Relaxed surfaces of LiNa8C3N15 (Pm-3m)

Miller indices refer to the conventional cell with roughly a = 7.0 Å. A slab's termination, or an adsorbate's site, needn't be the most stable one. Unless it was free, the lattice is the bulk crystal's, which may come from another functional.

A (211) slab (12 C, 4 Li, 60 N and 32 Na atoms), relaxed in r2SCAN with the first 54 atoms held:
108
Lattice="9.9773 0 0 0 12.2196 0 0 0 27.3475" pbc="T T F"
N 3.327 4.753 11.25
N 6.651 4.753 11.25
N 3.366 10.895 11.227
N 6.611 10.895 11.227
N 0 0.68 11.251
N 0 6.822 11.297
Na 2.575 0.985 11.684
Na 7.402 0.985 11.684
N 2.494 4.073 11.73
N 7.483 4.073 11.73
C 2.494 10.183 11.73
C 7.483 10.183 11.73
Na 2.414 7.161 11.777
Na 7.564 7.161 11.777
N 4.989 1.325 12.164
N 1.662 3.394 12.211
N 8.315 3.394 12.211
N 4.989 7.467 12.209
N 1.622 9.471 12.234
N 8.355 9.471 12.234
Na 4.989 11.234 13.077
C 4.989 2.037 13.17
Na 0 5.19 13.17
Li 0 8.146 13.17
N 4.989 8.146 13.17
Na 0 11.102 13.17
Na 4.989 5.059 13.264
N 1.662 0.68 14.13
N 8.315 0.68 14.13
N 1.622 6.822 14.107
N 8.355 6.822 14.107
N 4.989 8.826 14.131
N 4.989 2.748 14.177
N 2.494 0 14.61
N 7.483 0 14.61
C 2.494 6.11 14.61
C 7.483 6.11 14.61
Na 2.414 9.132 14.564
Na 7.564 9.132 14.564
Na 2.575 3.088 14.657
Na 7.402 3.088 14.657
N 0 9.471 15.044
N 0 3.394 15.09
N 3.366 5.398 15.114
N 6.611 5.398 15.114
N 3.327 11.54 15.091
N 6.651 11.54 15.091
Na 0 7.161 15.957
Na 0 0.985 16.144
Na 4.989 1.117 16.051
N 0 4.073 16.051
Li 4.989 4.073 16.051
Na 4.989 7.029 16.051
C 0 10.183 16.051
Na 0 1.438 7.388
Li 0 4.034 8.03
N 1.593 2.976 8.276
N 8.384 2.976 8.276
N 1.787 9.251 8.523
N 8.19 9.251 8.523
C 2.391 2.2 8.82
C 7.586 2.2 8.82
N 2.456 8.373 8.911
N 7.522 8.373 8.911
Na 2.386 5.22 8.985
Na 7.591 5.22 8.985
Na 2.453 11.445 9.037
Na 7.524 11.445 9.037
N 0 11.951 9.092
N 0 5.414 9.282
N 3.134 7.496 9.321
N 6.843 7.496 9.321
N 3.161 1.432 9.387
N 6.816 1.432 9.387
N 0 0.207 10.176
Na 4.989 2.779 10.271
C 0 6.133 10.285
Na 0 3.096 10.443
Na 4.989 8.972 10.397
Na 0 9.096 10.394
Li 4.989 12.173 10.763
N 3.375 2.759 16.892
N 6.602 2.759 16.892
N 3.213 8.845 16.916
N 6.765 8.845 16.916
N 0 4.749 17.002
N 0 10.875 17.061
N 2.459 8.024 17.338
N 7.518 8.024 17.338
C 2.576 1.933 17.357
C 7.401 1.933 17.357
Na 2.51 11.136 17.433
Na 7.467 11.136 17.433
Na 2.602 4.976 17.513
Na 7.375 4.976 17.513
N 1.724 7.217 17.73
N 8.253 7.217 17.73
N 1.79 1.104 17.786
N 8.187 1.104 17.786
N 4.989 5.343 17.921
N 4.989 11.615 18.191
Na 4.989 9.275 18.576
Na 4.989 3.145 18.7
C 4.989 6.309 18.727
Na 0 0.278 18.867
N 4.989 0.245 19.034
N 4.989 7.251 19.485
N 4.989 1.074 19.842

A (211) slab (12 C, 4 Li, 60 N and 32 Na atoms), relaxed in r2SCAN with the first 34 atoms held:
108
Lattice="9.9773 0 0 0 12.2196 0 0 0 26.3408" pbc="T T F"
Na 4.989 7.161 11.637
Na 0 1.117 11.73
Li 0 4.073 11.73
N 4.989 4.073 11.73
Na 0 7.029 11.73
C 4.989 10.183 11.73
Na 4.989 0.985 11.823
N 1.622 2.748 12.667
N 8.355 2.748 12.667
N 4.989 4.753 12.691
N 1.662 8.826 12.69
N 8.315 8.826 12.69
N 4.989 10.895 12.737
Na 2.414 5.059 13.124
Na 7.564 5.059 13.124
C 2.494 2.037 13.17
C 7.483 2.037 13.17
N 2.494 8.146 13.17
N 7.483 8.146 13.17
Na 2.575 11.234 13.217
Na 7.402 11.234 13.217
N 0 5.398 13.604
N 0 11.54 13.649
N 3.366 1.325 13.674
N 6.611 1.325 13.674
N 3.327 7.467 13.651
N 6.651 7.467 13.651
Na 0 3.088 14.517
N 0 0 14.61
Li 4.989 0 14.61
Na 4.989 2.956 14.61
C 0 6.11 14.61
Na 4.989 9.264 14.61
Na 0 9.132 14.704
Na 7.834 6.393 7.03
Na 2.728 7.079 7.371
N 3.517 4.569 7.546
N 2.381 4.501 7.553
N 0.2 7.099 7.7
C 2.422 10.06 7.753
N 3.457 9.528 7.888
N 9.485 1 8.195
N 6.597 7.667 8.563
N 0.095 7.857 8.591
Na 0.221 4.655 8.739
N 7.707 4.81 8.675
Na 0.245 11.178 8.673
Na 5.374 5.264 8.881
Na 4.815 11.385 8.897
C 9.835 1.817 9.022
Li 4.604 8.348 9.163
N 0.019 8.62 9.485
N 3.389 6.94 9.702
N 6.436 7.429 9.713
C 7.997 5.228 9.804
N 6.503 0.531 9.906
N 3.324 0.753 9.933
N 0.159 2.664 9.902
Na 7.667 2.745 9.998
C 2.548 6.202 10.235
N 7.391 12.116 10.336
N 2.503 0.028 10.351
Na 2.406 3.066 10.355
Na 2.345 9.179 10.373
Na 7.781 9.199 10.366
N 4.933 9.551 10.669
N 4.989 3.414 10.755
N 1.722 5.47 10.765
N 1.683 11.516 10.778
N 8.28 11.487 10.78
N 8.32 5.588 10.931
N 3.332 10.705 15.41
N 0 0.659 15.585
N 3.291 4.806 15.56
N 6.672 4.777 15.563
N 6.711 10.823 15.576
N 9.921 6.742 15.672
Na 7.394 1.008 15.986
N 7.491 4.045 15.99
N 2.402 4.177 16.005
Na 2.793 7.094 15.975
Na 7.333 7.114 15.967
C 7.537 10.091 16.106
Na 2.678 1.328 16.343
N 5.147 1.409 16.438
N 8.312 3.32 16.408
N 1.515 3.542 16.434
C 3.008 11.065 16.537
N 1.448 8.864 16.628
N 8.378 9.353 16.638
N 5.008 7.673 16.856
Li 9.592 7.945 17.177
C 4.847 2.256 17.319
Na 9.804 4.908 17.443
Na 0.386 11.028 17.46
Na 5.21 11.638 17.602
Na 5.233 5.115 17.668
N 5.084 8.436 17.75
N 2.719 11.483 17.666
N 1.608 8.626 17.777
N 4.496 3.073 18.145
N 8.445 6.764 18.453
C 7.41 6.232 18.588
N 5.188 9.194 18.641
N 8.506 11.723 18.795
N 7.37 11.792 18.787
Na 7.717 9.214 18.97
Na 2.845 9.9 19.311

A (110) slab (9 C, 3 Li, 45 N and 24 Na atoms), relaxed in r2SCAN with the first 27 atoms held:
81
Lattice="7.055 0 0 0 9.9773 0 0 0 28.1635" pbc="T T F"
N 3.528 1.662 12.438
N 0 3.366 12.399
N 0 6.611 12.399
N 3.528 8.315 12.438
Na 1.707 4.989 13.19
Na 5.348 4.989 13.19
C 0 2.494 13.271
N 3.528 2.494 13.271
C 0 7.483 13.271
N 3.528 7.483 13.271
Na 1.707 0 13.351
Na 5.348 0 13.351
N 0 1.622 14.142
N 3.528 3.327 14.103
N 3.528 6.651 14.103
N 0 8.355 14.142
Li 0 0 15.765
N 2.294 0 15.765
C 3.528 0 15.765
N 4.761 0 15.765
Na 1.707 2.414 15.765
Na 5.348 2.414 15.765
N 0 4.989 15.765
N 1.177 4.989 15.765
N 5.878 4.989 15.765
Na 1.707 7.564 15.765
Na 5.348 7.564 15.765
N 3.528 3.507 7.549
N 3.528 6.47 7.549
N 0 1.527 7.717
N 0 8.45 7.717
Na 1.718 0 8.115
Na 5.337 0 8.115
N 3.528 2.578 8.25
Na 1.712 4.989 8.306
Na 5.343 4.989 8.306
N 3.528 7.4 8.25
C 0 2.505 8.437
C 0 7.472 8.437
N 3.528 1.637 8.978
N 3.528 8.341 8.978
N 0 3.489 9.198
N 0 6.488 9.198
Li 0 4.989 10.649
Na 1.738 2.564 10.655
Na 5.317 2.564 10.655
Na 1.738 7.413 10.655
Na 5.317 7.413 10.655
N 2.295 4.989 10.841
C 3.528 4.989 10.838
N 4.76 4.989 10.841
N 0 0 10.895
N 1.177 0 10.896
N 5.878 0 10.896
N 0 1.644 17.495
N 3.528 3.304 17.495
N 3.528 6.673 17.495
N 0 8.334 17.495
Na 1.723 0 18.152
Na 5.332 0 18.152
Na 1.764 4.989 18.228
Na 5.291 4.989 18.228
N 3.528 2.488 18.337
N 3.528 7.489 18.337
C 0 2.485 18.382
C 0 7.493 18.382
N 3.528 1.671 19.191
N 3.528 8.306 19.191
N 0 3.339 19.282
N 0 6.639 19.282
Li 0 4.989 20.337
N 0 0 20.705
N 1.179 0 20.705
N 5.876 0 20.705
Na 1.79 2.568 20.727
Na 5.265 2.568 20.727
N 2.289 4.989 20.683
C 3.528 4.989 20.701
N 4.766 4.989 20.683
Na 1.79 7.409 20.727
Na 5.265 7.409 20.727

A (321) slab (18 C, 6 Li, 90 N and 48 Na atoms), relaxed in r2SCAN with the first 70 atoms held:
162
Lattice="12.2196 0 0 4.0732 15.2406 0 0 0 28.0646" pbc="T T F"
N 0.68 2.541 11.809
N 6.822 2.584 11.794
N 3.394 12.701 11.81
N 9.471 12.736 11.84
Na 11.234 9.271 12.032
C 6.11 1.633 12.124
N 12.22 1.633 12.124
Na 9.132 1.721 12.093
N 8.146 9.253 12.124
C 14.256 9.253 12.124
Na 3.088 1.545 12.154
Na 5.059 9.236 12.215
N 11.54 0.725 12.438
N 6.822 5.771 12.408
N 12.899 5.805 12.437
N 5.398 0.682 12.453
N 9.471 4 13.021
Na 9.132 6.461 13.006
N 3.394 3.992 13.066
C 6.11 6.532 13.067
N 12.22 6.532 13.067
Na 3.088 6.602 13.128
N 2.748 9.063 13.112
N 8.826 9.072 13.068
Na 5.19 14.152 13.067
Li 8.146 14.152 13.067
Na 11.102 14.152 13.067
N 5.398 7.293 13.726
N 11.54 7.258 13.696
N 12.899 12.339 13.695
N 6.822 12.382 13.68
Na 7.161 3.828 13.918
N 4.073 3.81 14.009
C 10.183 3.81 14.009
Na 3.088 11.342 14.04
C 6.11 11.43 14.009
N 12.22 11.43 14.009
Na 9.132 11.518 13.979
Na 13.205 3.793 14.101
N 2.748 0.328 14.293
N 8.826 0.362 14.323
N 5.398 10.479 14.339
N 11.54 10.522 14.324
Na 5.059 1.018 14.891
N 9.471 13.798 14.906
C 2.037 1.089 14.952
N 8.146 1.089 14.952
Na 11.234 1.159 15.013
N 4.753 3.629 14.953
N 10.895 3.62 14.998
Li 4.073 8.709 14.952
Na 7.029 8.709 14.952
Na 13.337 8.709 14.952
N 15.613 13.789 14.951
N 1.325 1.85 15.611
N 7.467 1.815 15.581
N 2.748 6.939 15.565
N 8.826 6.895 15.58
Na 7.161 13.625 15.803
Na 11.234 5.899 15.925
C 2.037 5.987 15.895
N 8.146 5.987 15.895
Na 5.059 6.075 15.864
N 4.073 13.608 15.895
C 10.183 13.608 15.895
Na 13.205 13.59 15.986
N 13.544 5.036 16.224
N 7.467 5.079 16.209
N 2.748 10.125 16.179
N 8.826 10.16 16.208
Na 13.642 15.16 7.264
Li 16.166 14.991 8.043
N 15.09 13.354 8.105
N 9.197 13.232 8.195
C 14.346 12.416 8.411
N 8.357 12.455 8.432
Na 11.456 12.53 8.425
Na 5.245 12.546 8.469
N 11.064 1.281 8.576
N 13.603 11.491 8.75
N 7.517 11.66 8.691
N 5.177 1.573 8.851
N 11.882 14.927 8.916
C 10.324 2.02 9.239
N 5.38 14.806 9.218
N 4.276 2.132 9.345
Na 1.102 1.974 9.387
Na 7.383 2.121 9.438
Na 3.039 9.879 9.458
Na 9.213 9.881 9.451
N 11.046 8.252 9.74
Li 12.249 9.975 9.715
N 3.376 2.698 9.864
N 9.592 2.728 9.923
N 4.806 8.021 9.898
N 12.345 14.718 9.982
C 10.293 7.352 10.144
N 4.069 7.152 10.207
C 6.131 14.649 10.184
Na 9.111 14.695 10.314
Na 13.149 7.142 10.414
Na 15.255 14.679 10.396
N 3.333 6.292 10.526
Na 7.237 7.108 10.462
N 4.743 11.262 10.525
N 10.915 11.289 10.457
N 9.547 6.477 10.586
N 12.811 14.509 11.04
Na 10.854 4.414 11.137
N 13.559 9.432 11.107
N 7.472 9.44 11.165
N 4.065 11.986 11.169
C 10.187 12.021 11.151
N 6.859 14.494 11.157
Na 4.895 4.297 11.303
Na 7.157 12.049 11.334
Na 13.221 11.995 11.289
Li 8.05 4.254 11.697
N 5.303 8.378 16.613
C 14.114 10.826 16.74
N 8.01 10.875 16.703
N 11.557 8.361 16.843
Na 11.086 10.859 16.791
N 4.748 13.426 16.828
Na 4.96 10.779 16.854
N 10.867 13.417 16.89
Li 12.247 3.247 17.045
Na 2.962 3.269 16.992
Na 9.24 3.259 17.104
N 7.209 11.572 17.172
N 13.262 11.516 17.274
N 4.794 1.37 17.384
N 10.96 1.493 17.434
C 6.111 8.169 17.542
N 3.979 0.54 17.636
Na 7.083 0.58 17.742
C 10.117 0.624 17.69
N 12.307 8.109 17.733
Na 3.114 8.206 17.68
Na 0.935 0.612 17.833
Na 9.145 8.15 17.894
N 7.25 14.973 17.862
N 13.338 15.017 17.911
N 11.052 4.585 18.055
N 4.863 4.866 18.097
N 6.906 7.963 18.436
C 10.247 5.384 18.568
N 4.068 5.56 18.647
N 13.044 7.855 18.595
Na 12.475 13.088 18.675
N 1.329 2.859 18.761
Na 13.234 5.362 18.763
N 7.628 2.751 19.04
Na 7.194 5.725 18.961
N 9.446 6.165 19.041
N 3.284 6.243 19.168
Na 5.3 2.836 19.357
C 2.308 2.724 19.537
Na 11.363 2.715 19.584
N 8.469 2.562 19.869
N 3.27 2.594 20.258
N 9.292 2.381 20.663

A (100) slab (6 C, 2 Li, 30 N and 16 Na atoms), relaxed in r2SCAN with the first 21 atoms held:
54
Lattice="7.055 0 0 0 7.055 0 0 0 28.93" pbc="T T F"
C 0 0 12.644
N 3.528 0 12.644
N 3.528 1.177 12.644
N 0 3.528 12.644
N 1.177 3.528 12.644
N 5.878 3.528 12.644
N 3.528 5.878 12.644
N 0 0 13.877
Na 1.707 1.707 14.465
Na 5.348 1.707 14.465
Na 1.707 5.348 14.465
Na 5.348 5.348 14.465
N 3.528 3.528 14.995
Li 0 0 16.172
N 2.294 0 16.172
C 3.528 0 16.172
N 4.761 0 16.172
N 0 2.294 16.172
C 0 3.528 16.172
N 3.528 3.528 16.172
N 0 4.761 16.172
N 3.528 3.528 7.603
Na 5.256 1.8 7.719
Na 1.8 5.256 7.719
N 3.528 3.528 8.78
C 3.528 0 9.16
N 4.758 0.093 9.173
N 6.962 2.297 9.173
C 0 3.528 9.16
N 0.093 4.758 9.173
N 2.297 6.962 9.173
Li 0 0 9.433
N 3.528 3.528 9.959
Na 1.748 1.748 10.692
Na 5.307 5.307 10.692
Na 5.31 1.745 10.892
Na 1.745 5.31 10.892
N 0 0 11.416
N 3.528 3.528 17.348
Na 1.691 1.691 17.821
Na 5.364 5.364 17.821
Na 5.353 1.702 17.947
Na 1.702 5.353 17.947
N 0 0 18.608
N 3.528 0 19.624
N 3.4 1.169 19.617
N 1.169 3.4 19.617
N 0 3.528 19.624
N 5.886 3.655 19.617
N 3.655 5.886 19.617
C 0 0 19.847
N 0 0 21.082
Na 1.623 1.623 21.113
Na 5.432 5.432 21.113
